Relaxed structures: P42/nmc Nb4O5(100) on F-43m BeS(110)

1 cell of Nb4O5(100) on 2 of BeS(110), with [001] along [001]; the film is strained by +3.5% and +1.4% in the plane and −1.9% along its normal. The learned potential PET-MAD placed the film on the substrate, for up to three pairs of terminations. DFT then relaxed up to 6 Å on each side of the interface, with the rest of the substrate held and the rest of the film rigid, and the same atoms of each slab alone.

The interface (22 Be, 16 Nb, 20 O and 22 S atoms), relaxed in r2SCAN+rVV10:
80
Lattice="0 4.8647 0 -6.8798 0 0 0 0 44.8" pbc="T T F"
S -5.162 3.59 7.19
S -1.722 3.59 7.19
Be -3.442 4.526 7.682
Be -0.002 4.526 7.682
Be -5.158 2.434 8.94
Be -1.718 2.434 8.94
S -6.878 1.22 8.998
S -3.438 1.22 8.998
S -5.159 3.641 10.696
S -1.72 3.641 10.696
Be -6.879 4.861 10.727
Be -3.439 4.861 10.727
S -3.44 1.216 12.42
S 0 1.216 12.42
Be -5.16 2.432 12.42
Be -1.72 2.432 12.42
Be -3.44 0 14.14
Be 0 0 14.14
S -5.16 3.648 14.14
S -1.72 3.648 14.14
S -3.44 1.216 15.86
S 0 1.216 15.86
Be -5.16 2.432 15.86
Be -1.72 2.432 15.86
Be -3.44 0 17.58
Be 0 0 17.58
S -5.16 3.648 17.58
S -1.72 3.648 17.58
S -3.44 1.216 19.299
S 0 1.216 19.299
Be -5.16 2.432 19.299
Be -1.72 2.432 19.299
S -5.155 3.661 20.994
S -1.724 3.66 20.994
Be 0 4.857 21.012
Be -3.439 0.023 21.066
Be -5.142 2.392 22.642
Be -1.738 2.396 22.644
S -0.001 1.195 22.737
S -3.439 1.231 22.826
S -5.235 3.593 24.365
S -1.653 3.601 24.37
Be -6.875 0.053 24.582
Be -3.448 4.18 25.106
O -6.85 0.832 25.918
Nb -4.762 1.884 26.115
Nb -2.162 1.882 26.102
O -5.368 3.248 27.458
O -1.518 3.241 27.452
Nb -3.439 4.171 27.674
O -4.936 0.757 27.941
O -1.953 0.759 27.921
Nb -0.007 4.655 27.983
Nb -5.535 2.204 29.345
Nb -1.358 2.203 29.34
O -3.447 3.054 29.336
O -4.944 0.776 30.73
O -1.956 0.78 30.729
Nb -0.01 4.641 30.68
O -5.403 3.241 31.21
O -1.491 3.241 31.207
Nb -3.446 4.239 31.249
O -0.012 0.854 32.601
Nb -4.845 1.779 32.601
Nb -2.063 1.792 32.602
Nb -3.451 4.255 33.903
O -5.387 3.215 34.018
O -1.516 3.218 34.019
O -4.959 0.757 34.443
O -1.949 0.764 34.443
Nb -0.011 4.6 34.505
O -3.45 3.064 35.787
Nb -5.513 2.169 35.91
Nb -1.386 2.168 35.911
Nb -0.006 4.598 37.093
O -4.875 0.786 37.215
O -2.019 0.786 37.22
Nb -3.447 4.249 37.288
O -5.275 3.335 37.611
O -1.621 3.333 37.61

The strained slab of P42/nmc Nb4O5(100) alone (16 Nb and 20 O atoms), relaxed in r2SCAN+rVV10:
36
Lattice="0 4.8647 0 -6.8798 0 0 0 0 25.6" pbc="T T F"
O -6.776 1.068 7.008
Nb -4.723 1.499 7.407
Nb -1.708 1.607 7.601
O -1.53 3.298 8.511
O -5.377 3.126 8.626
Nb -3.499 4.154 8.575
Nb -6.818 4.609 9.232
O -4.903 0.712 9.292
O -1.943 0.667 9.301
O -3.446 3.22 10.498
Nb -1.388 2.239 10.555
Nb -5.512 2.253 10.553
O -4.949 0.815 11.942
O -1.922 0.819 11.945
Nb -6.876 4.674 11.913
O -5.394 3.285 12.411
O -1.482 3.285 12.408
Nb -3.437 4.284 12.45
O -0.003 0.898 13.802
Nb -4.835 1.823 13.802
Nb -2.054 1.837 13.803
Nb -3.441 4.299 15.104
O -5.377 3.259 15.219
O -1.507 3.262 15.22
O -4.949 0.801 15.644
O -1.94 0.808 15.644
Nb -0.002 4.644 15.706
O -3.44 3.108 16.988
Nb -5.504 2.213 17.111
Nb -1.377 2.212 17.112
Nb -6.876 4.642 18.294
O -4.866 0.831 18.416
O -2.01 0.831 18.421
Nb -3.438 4.294 18.489
O -5.266 3.379 18.812
O -1.611 3.377 18.811

The interface (22 Be, 16 Nb, 20 O and 22 S atoms), relaxed in r2SCAN+rVV10:
80
Lattice="0 4.8647 0 -6.8798 0 0 0 0 44.8" pbc="T T F"
S -5.162 3.59 6.91
S -1.722 3.59 6.91
Be -3.442 4.526 7.401
Be -0.002 4.526 7.401
S -6.878 1.22 8.718
S -3.438 1.22 8.718
Be -5.158 2.434 8.66
Be -1.718 2.434 8.66
S -5.159 3.641 10.416
S -1.72 3.641 10.416
Be -6.879 4.861 10.446
Be -3.439 4.861 10.446
S -3.44 1.216 12.139
S 0 1.216 12.139
Be -5.16 2.432 12.139
Be -1.72 2.432 12.139
Be -3.44 0 13.859
Be 0 0 13.859
S -5.16 3.648 13.859
S -1.72 3.648 13.859
S -3.44 1.216 15.579
S 0 1.216 15.579
Be -5.16 2.432 15.579
Be -1.72 2.432 15.579
Be -3.44 0 17.299
Be 0 0 17.299
S -5.16 3.648 17.299
S -1.72 3.648 17.299
S -3.44 1.216 19.019
S 0 1.216 19.019
Be -5.16 2.432 19.019
Be -1.72 2.432 19.019
Be -6.876 0.003 20.745
Be -3.444 0.003 20.745
S -5.16 3.65 20.73
S -1.72 3.656 20.709
Be -5.16 2.428 22.433
Be -1.72 2.43 22.39
S -6.878 1.215 22.479
S -3.442 1.215 22.479
S -5.16 3.622 24.143
S -1.72 3.671 24.06
Be -6.815 0.022 24.269
Be -3.505 0.022 24.269
O -6.771 0.864 25.647
O -3.549 0.863 25.647
Nb -1.72 2.07 26.085
Nb -5.16 2.211 26.342
O -3.169 3.19 26.554
O -0.272 3.19 26.554
O -1.72 0.851 27.64
Nb -6.525 4.762 27.649
Nb -3.795 4.762 27.649
Nb -5.16 2.319 29.046
O -3.241 3.354 29.118
O -0.198 3.358 29.12
O -6.653 0.944 29.53
O -3.666 0.941 29.532
Nb -1.719 1.974 29.636
O -5.159 3.445 30.948
Nb -3.112 4.37 30.949
Nb -0.33 4.383 30.95
O -6.638 0.968 32.342
O -3.671 0.968 32.342
Nb -1.717 1.965 32.3
O -3.211 3.367 32.805
O -0.227 3.37 32.803
Nb -5.157 2.36 32.859
Nb -6.53 4.814 34.174
Nb -3.782 4.816 34.173
O -1.715 1.042 34.294
Nb -5.154 2.344 35.443
O -3.214 3.301 35.564
O -0.22 3.297 35.56
O -3.656 0.946 36.094
O -6.662 0.955 36.101
Nb -1.725 1.85 36.226
Nb -3.216 4.283 37.313
Nb -0.16 4.28 37.295
O -5.143 4.108 37.944

The strained slab of P42/nmc Nb4O5(100) alone (16 Nb and 20 O atoms), relaxed in r2SCAN+rVV10:
36
Lattice="0 4.8647 0 -6.8798 0 0 0 0 25.6" pbc="T T F"
O -6.803 1.01 6.753
O -3.518 1.009 6.754
Nb -1.72 1.902 7.153
Nb -5.16 2.294 7.295
O -3.151 3.312 7.256
O -0.29 3.312 7.256
Nb -6.531 4.741 8.498
Nb -3.791 4.742 8.498
O -1.721 0.729 8.643
Nb -5.16 2.311 9.904
O -3.217 3.351 9.971
O -0.224 3.355 9.973
O -6.655 0.934 10.399
O -3.665 0.931 10.4
Nb -1.72 1.99 10.504
O -5.16 3.442 11.807
Nb -3.113 4.367 11.808
Nb -0.331 4.381 11.809
O -6.639 0.965 13.201
O -3.671 0.965 13.201
Nb -1.718 1.962 13.159
Nb -5.158 2.357 13.718
O -3.212 3.364 13.664
O -0.228 3.368 13.662
Nb -6.531 4.811 15.033
Nb -3.783 4.814 15.032
O -1.716 1.039 15.152
Nb -5.155 2.341 16.302
O -3.214 3.298 16.423
O -0.221 3.294 16.419
O -3.657 0.943 16.953
O -6.662 0.952 16.959
Nb -1.726 1.847 17.085
Nb -3.217 4.28 18.172
Nb -0.161 4.277 18.154
O -5.144 4.105 18.803

The interface (22 Be, 16 Nb, 20 O and 22 S atoms), relaxed in r2SCAN+rVV10:
80
Lattice="0 4.8647 0 -6.8798 0 0 0 0 44.8" pbc="T T F"
S -5.162 3.59 6.949
S -1.722 3.59 6.949
Be -3.442 4.526 7.44
Be -0.002 4.526 7.44
Be -5.158 2.434 8.699
Be -1.718 2.434 8.699
S -6.878 1.22 8.757
S -3.438 1.22 8.757
S -5.159 3.641 10.454
S -1.72 3.641 10.454
Be -6.879 4.861 10.485
Be -3.439 4.861 10.485
S -3.44 1.216 12.178
S 0 1.216 12.178
Be -5.16 2.432 12.178
Be -1.72 2.432 12.178
Be -3.44 0 13.898
Be 0 0 13.898
S -5.16 3.648 13.898
S -1.72 3.648 13.898
S -3.44 1.216 15.618
S 0 1.216 15.618
Be -5.16 2.432 15.618
Be -1.72 2.432 15.618
Be -3.44 0 17.338
Be 0 0 17.338
S -5.16 3.648 17.338
S -1.72 3.648 17.338
S -3.44 1.216 19.058
S 0 1.216 19.058
Be -5.16 2.432 19.058
Be -1.72 2.432 19.058
Be 0 4.843 20.749
Be -3.44 0.001 20.807
S -5.158 3.656 20.754
S -1.722 3.656 20.754
Be -5.135 2.409 22.428
Be -1.744 2.409 22.427
S -3.44 1.233 22.544
S 0 1.219 22.468
Be 0 4.654 23.994
S -5.213 3.613 24.117
S -1.667 3.613 24.116
Be -3.44 1.277 24.747
Nb 0 2.091 25.291
O -4.829 1.251 25.395
O -2.052 1.252 25.395
Nb -5.372 4.558 26.495
Nb -1.509 4.559 26.495
O -3.44 3.893 26.735
Nb -0.001 2.163 27.896
O -4.946 1.136 27.98
O -1.934 1.137 27.979
Nb -3.44 2.547 28.415
O -5.412 3.558 28.396
O -1.469 3.558 28.395
Nb -4.845 0.12 29.804
Nb -2.036 0.12 29.804
O -0.001 0.966 29.811
Nb -3.438 2.53 31.145
O -5.398 3.529 31.187
O -1.486 3.525 31.183
O -4.925 1.125 31.656
O -1.957 1.125 31.658
Nb -6.879 2.123 31.698
O -3.44 3.625 33.042
Nb -5.486 4.541 33.039
Nb -1.392 4.538 33.039
O -4.932 1.139 34.407
O -1.944 1.138 34.409
Nb 0 2.072 34.4
Nb -3.435 2.511 34.937
O -5.393 3.528 34.904
O -1.483 3.529 34.907
Nb -1.942 0.044 36.31
Nb -4.946 0.052 36.3
O -0.002 0.765 36.298
Nb -3.444 2.795 37.564
O -5.08 3.72 37.849
O -1.819 3.743 37.876

The strained slab of P42/nmc Nb4O5(100) alone (16 Nb and 20 O atoms), relaxed in r2SCAN+rVV10:
36
Lattice="0 4.8647 0 -6.8798 0 0 0 0 25.92" pbc="T T F"
O -5.155 0.934 6.591
O -1.733 0.936 6.591
Nb -0.004 1.759 6.774
O -3.443 3.872 8.123
Nb -5.373 4.588 8.08
Nb -1.514 4.589 8.08
Nb -0.004 2.119 9.383
O -4.923 1.113 9.48
O -1.963 1.112 9.48
Nb -3.443 2.555 9.976
O -5.381 3.503 9.972
O -1.505 3.505 9.971
Nb -4.846 0.095 11.337
Nb -2.04 0.096 11.337
O -0.004 0.976 11.317
Nb -3.441 2.51 12.682
O -5.401 3.509 12.725
O -1.49 3.505 12.721
O -4.928 1.104 13.193
O -1.96 1.104 13.196
Nb -0.002 2.103 13.236
O -3.443 3.605 14.579
Nb -5.489 4.521 14.577
Nb -1.395 4.518 14.576
O -4.935 1.119 15.945
O -1.947 1.117 15.947
Nb -0.003 2.052 15.938
O -5.396 3.507 16.442
O -1.486 3.508 16.445
Nb -3.438 2.49 16.475
Nb -4.949 0.032 17.838
Nb -1.945 0.024 17.847
O -0.005 0.745 17.835
Nb -3.447 2.775 19.102
O -5.083 3.699 19.386
O -1.822 3.723 19.413
